Relaxed structures: MgCd4S5

In MgCd4S5, every S atom was replaced by O, Se or Te. Each began in the structure of MgCd4S5, and the atoms and the lattice relaxed within its symmetry.

MgCd4S5 (I-4), relaxed in PBEsol:
{"group": "I-4", "cell": {"a": 9.151, "c": 5.788}, "sites": [["Cd", "8g", 0.1005, 0.2985, 0.4994], ["Mg", "2a", 0, 0, 0], ["S", "2d", 0, 0.5, 0.75], ["S", "8g", 0.0973, 0.8042, 0.2433]]}

MgCd4S5 (I-4), relaxed in r2SCAN+D4:
{"group": "I-4", "cell": {"a": 9.186, "c": 5.813}, "sites": [["Cd", "8g", 0.1006, 0.298, 0.4992], ["Mg", "2a", 0, 0, 0], ["S", "2d", 0, 0.5, 0.75], ["S", "8g", 0.0965, 0.8054, 0.2414]]}

MgCd4O5 (I-4), relaxed in r2SCAN:
{"group": "I-4", "cell": {"a": 7.829, "c": 4.982}, "sites": [["Cd", "8g", 0.1029, 0.2948, 0.4981], ["Mg", "2a", 0, 0, 0], ["O", "2d", 0, 0.5, 0.75], ["O", "8g", 0.0898, 0.8146, 0.2275]]}

MgCd4O5 (I-4), relaxed in PBEsol:
{"group": "I-4", "cell": {"a": 7.812, "c": 4.965}, "sites": [["Cd", "8g", 0.1027, 0.2951, 0.4979], ["Mg", "2a", 0, 0, 0], ["O", "2d", 0, 0.5, 0.75], ["O", "8g", 0.0905, 0.8138, 0.2288]]}

MgCd4O5 (I-4), relaxed in r2SCAN+D4:
{"group": "I-4", "cell": {"a": 7.804, "c": 4.97}, "sites": [["Cd", "8g", 0.103, 0.2947, 0.498], ["Mg", "2a", 0, 0, 0], ["O", "2d", 0, 0.5, 0.75], ["O", "8g", 0.0897, 0.8147, 0.2273]]}

MgCd4Se5 (I-4), relaxed in r2SCAN+D4:
{"group": "I-4", "cell": {"a": 9.6, "c": 6.073}, "sites": [["Cd", "8g", 0.1004, 0.2984, 0.4992], ["Mg", "2a", 0, 0, 0], ["Se", "2d", 0, 0.5, 0.75], ["Se", "8g", 0.0972, 0.8045, 0.2429]]}

MgCd4Te5 (I-4), relaxed in r2SCAN+D4:
{"group": "I-4", "cell": {"a": 10.295, "c": 6.511}, "sites": [["Cd", "8g", 0.1001, 0.2993, 0.4994], ["Mg", "2a", 0, 0, 0], ["Te", "2d", 0, 0.5, 0.75], ["Te", "8g", 0.0987, 0.8023, 0.2465]]}

MgCd4Se5 (I-4), held on the lattice of MgCd4S5, relaxed in r2SCAN:
{"group": "I-4", "cell": {"a": 9.221, "c": 5.834}, "sites": [["Cd", "8g", 0.0989, 0.2972, 0.4985], ["Mg", "2a", 0, 0, 0], ["Se", "2d", 0, 0.5, 0.75], ["Se", "8g", 0.0977, 0.8053, 0.2396]]}

MgCd4Se5 (I-4), held on the lattice of MgCd4S5, relaxed in PBEsol:
{"group": "I-4", "cell": {"a": 9.151, "c": 5.788}, "sites": [["Cd", "8g", 0.0983, 0.2971, 0.4987], ["Mg", "2a", 0, 0, 0], ["Se", "2d", 0, 0.5, 0.75], ["Se", "8g", 0.0985, 0.8043, 0.2403]]}

MgCd4Se5 (I-4), held on the lattice of MgCd4S5, relaxed in r2SCAN+D4:
{"group": "I-4", "cell": {"a": 9.186, "c": 5.813}, "sites": [["Cd", "8g", 0.0984, 0.2968, 0.4983], ["Mg", "2a", 0, 0, 0], ["Se", "2d", 0, 0.5, 0.75], ["Se", "8g", 0.098, 0.8053, 0.2389]]}
